Relaxed structures: Ge0.875Sn0.125/Si0.625Ge0.375 on Ge0.96875Sn0.03125(001)

Each layer is strained to the substrate's lattice, and an alloy is one quasirandom cell.

Bulk Si0.625Ge0.375, strained in its (001) plane (12 Ge and 20 Si atoms), relaxed in r2SCAN+rVV10:
32
Lattice="8.0299 0 0 0 8.0299 0 0 0 10.7553" pbc="T T T"
Si 0.008 0.004 0.727
Si 0.029 4.013 0.7
Ge 3.986 4.039 0.673
Ge 4.008 8.008 0.704
Si 6.049 0.025 2.036
Ge 6.049 3.988 2.032
Si 1.982 4.023 2.052
Si 1.982 8.023 2.054
Si 1.997 2.003 3.361
Si 6.033 1.982 3.386
Si 1.993 6.027 3.367
Ge 6.038 6.048 3.395
Si 0.004 1.999 4.711
Si 4.011 1.998 4.657
Si 0.038 6.028 4.733
Si 3.979 6.029 4.679
Ge 4.006 0.003 6.038
Si 0.029 4.015 6.02
Ge 3.984 4.01 6.008
Si 0.008 8.028 6.046
Si 1.981 0.024 7.377
Si 1.981 3.99 7.375
Ge 6.048 4.046 7.372
Si 6.048 8.001 7.374
Si 1.992 2.003 8.69
Ge 6.039 1.982 8.718
Ge 2.018 6.027 8.712
Si 6.012 6.049 8.74
Ge 0.039 2.001 10.112
Ge 3.978 2 10.053
Si 4.032 6.032 10.061
Ge 8.011 6.031 10.119

A superlattice of the two layers (59 Ge, 32 Si and 5 Sn atoms), relaxed in r2SCAN:
96
Lattice="8.0299 0 0 0 8.0299 0 0 0 33.6355" pbc="T T T"
Ge 4.028 4.008 0.723
Ge 8.019 4.032 0.699
Ge 0.01 8.006 0.728
Ge 4.011 0.001 0.751
Ge 1.995 4.032 2.1
Ge 6.038 4.024 2.162
Ge 1.997 8.008 2.165
Ge 6.04 8.012 2.165
Ge 1.925 2.035 3.481
Ge 6.111 2.003 3.558
Ge 2.02 5.988 3.585
Ge 6.016 6.017 3.625
Ge 0.047 2.027 5.014
Sn 3.976 2.022 5.028
Ge 0.024 5.999 5.01
Ge 3.996 5.991 5.067
Ge 0.103 8.018 6.39
Ge 0.025 4.025 6.481
Ge 3.894 7.948 6.511
Ge 4.001 4.076 6.601
Sn 6.05 0.051 7.91
Ge 6.062 3.988 7.925
Ge 1.977 4.047 8.004
Ge 1.962 7.991 7.991
Ge 1.927 2.004 9.376
Ge 6.116 2.106 9.449
Ge 1.986 6.02 9.499
Sn 6.02 5.95 9.587
Ge 0.026 2.033 10.93
Sn 4.002 2.027 10.945
Ge 0.103 6.01 11.03
Ge 3.895 6.006 11.059
Ge 0.018 0.007 12.377
Ge 0.048 4.018 12.419
Ge 3.968 4.077 12.541
Ge 3.996 7.97 12.5
Ge 6.063 4.05 13.848
Ge 6.064 7.998 13.846
Ge 1.964 4.026 13.937
Ge 1.963 8.024 13.874
Ge 6.122 2.01 15.217
Ge 1.908 1.991 15.27
Ge 1.972 6.044 15.347
Ge 6.058 6.024 15.333
Sn 4.024 1.999 16.725
Ge 4.015 6.035 16.734
Ge 8.022 2.001 16.768
Ge 8.029 6.033 16.81
Si 0.025 4.009 18.146
Si 8.023 0.009 18.174
Ge 3.985 4.1 18.221
Ge 4.022 7.948 18.254
Si 6.069 0.007 19.547
Si 1.959 4.027 19.546
Ge 6.069 4.008 19.535
Si 1.96 8.02 19.54
Si 1.99 2.002 20.855
Si 6.038 1.983 20.879
Si 1.966 6.029 20.871
Ge 6.062 6.048 20.923
Si 0.003 1.999 22.219
Si 4.011 1.998 22.152
Si 3.973 6.03 22.174
Si 0.043 6.028 22.271
Ge 4.005 0.003 23.543
Si 0.032 4.009 23.542
Ge 3.982 4.01 23.513
Si 0.009 0.003 23.569
Si 1.983 0.027 24.897
Si 1.983 3.986 24.895
Ge 6.047 4.044 24.89
Si 6.047 8.001 24.893
Si 1.994 2.003 26.215
Ge 6.039 1.98 26.244
Ge 2.02 6.026 26.235
Si 6.013 6.049 26.265
Ge 0.044 2 27.647
Ge 3.976 1.998 27.579
Si 4.033 6.03 27.589
Ge 8.013 6.03 27.654
Si 0.013 0.004 29.028
Si 0.033 4.011 29
Ge 3.986 4.035 28.959
Ge 4.004 8.008 28.988
Si 6.041 0.03 30.321
Ge 6.043 3.982 30.329
Si 1.992 4.021 30.353
Si 1.991 8.021 30.363
Si 2.007 2.005 31.673
Si 6.025 1.974 31.692
Si 2.009 6.02 31.681
Ge 6.023 6.054 31.675
Si 0.002 1.996 33.002
Si 4.016 1.996 32.996
Si 0.021 6.027 32.99
Si 3.997 6.027 33.017
